Relaxed point defects in Ca2SnGe3O9 (P-1)

Each is one defect in a periodic cell, named by the atoms that it adds and removes. Nearby atoms may have rearranged, and its site needn't be the most stable one. Unless it was free, the lattice is the bulk crystal's, which may come from another functional.

One Ge vacancy (Ca12Ge17O54Sn6), relaxed in r2SCAN:
89
Lattice="8.5446 -2.5223 -6.3401 5.6208 9.627 0.2872 15.3398 -9.9765 -0.1934" pbc="T T T"
O 21.392 -5.346 -6.289
O 14.415 -5.206 -6.252
Ca 25.777 -0.998 -5.969
O 13.349 4.642 -5.983
O 14.218 -1.02 -5.86
O 18.59 -6.658 -5.787
Ca 18.813 -0.863 -5.833
Ca 11.977 -0.762 -5.836
Sn 23.808 -10.255 -5.706
O 25.707 -6.883 -5.744
O 21.09 -1.105 -5.717
O 17.295 3.1 -5.506
O 8.069 -2.265 -5.414
Ge 15.473 -0.044 -5.179
O 23.175 -8.366 -5.096
O 16.187 -8.139 -5.018
Sn 23.232 -3.879 -4.953
Ge 22.387 -0.206 -5.008
Sn 14.938 5.885 -4.957
Ca 20.826 -7.226 -4.913
Sn 16.219 -3.708 -4.857
O 11.411 -3.283 -4.908
O 25.523 -3.222 -4.906
O 18.491 -3.124 -4.938
O 14.87 1.646 -4.916
Ca 19.501 2.478 -4.804
Ca 12.591 2.622 -4.731
Ge 17.443 -6.941 -4.545
Ge 9.077 2.802 -4.428
O 20.208 -9.434 -4.256
Ge 16.089 2.813 -4.314
O 23.585 -5.743 -4.046
O 18.651 0.549 -3.995
O 11.936 0.569 -3.964
O 16.541 -5.592 -3.909
O 15.142 4.238 -3.811
O 9.33 -0.578 -3.67
O 16.087 -0.573 -3.625
O 23.093 -0.695 -3.455
O 19.8 -5.148 -3.449
Ge 19.092 -3.497 -3.354
Ge 12.053 -3.696 -3.285
Ge 18.853 -9.348 -3.188
O 12.843 -5.364 -3.231
O 11.481 4.711 -3.239
O 18.293 -7.642 -3.147
Ge 10.738 6.351 -3.122
Ge 10.492 0.525 -2.998
Ge 17.358 0.438 -2.859
O 9.781 2.18 -2.899
O 13.377 -2.612 -2.79
O 20.41 -2.437 -2.781
O 16.599 2.112 -2.769
O 6.385 -2.23 -2.718
O 5.998 2.751 -2.31
O 10.71 -3.497 -2.247
O 17.852 -3.475 -2.174
O 12.993 2.64 -2.217
O 9.416 6.31 -2.022
Ge 20.458 -5.845 -1.935
Ge 12.043 3.993 -1.7
Ge 13.372 -5.887 -1.538
Ca 9.825 -5.456 -1.468
Ca 17.062 -5.527 -1.467
Sn 6.344 0.842 -1.479
O 4.082 0.271 -1.378
Ca 8.603 4.259 -1.4
O 14.667 -4.665 -1.333
Ge 21.16 -2.946 -1.288
O 17.598 -0.049 -1.253
O 11.019 0.197 -1.345
Sn 13.223 0.714 -1.35
O 6.385 5.357 -1.317
Ge 14.073 -2.966 -1.182
Ge 7.08 -2.736 -1.169
O 13.254 5.205 -1.143
O 13.976 -7.46 -1.036
O 11.948 -5.775 -0.593
Ca 10.658 -2.069 -0.456
O 15.387 -2.051 -0.528
Ca 3.771 -1.951 -0.53
O 8.366 -1.806 -0.486
O 10.806 3.804 -0.519
O 3.962 3.986 -0.491
O 7.117 8.029 -0.482
O 16.839 -7.484 -0.418
Ca 17.712 -2.115 -0.359
O 8.151 2.433 -0.073
O 15.077 2.283 0.111
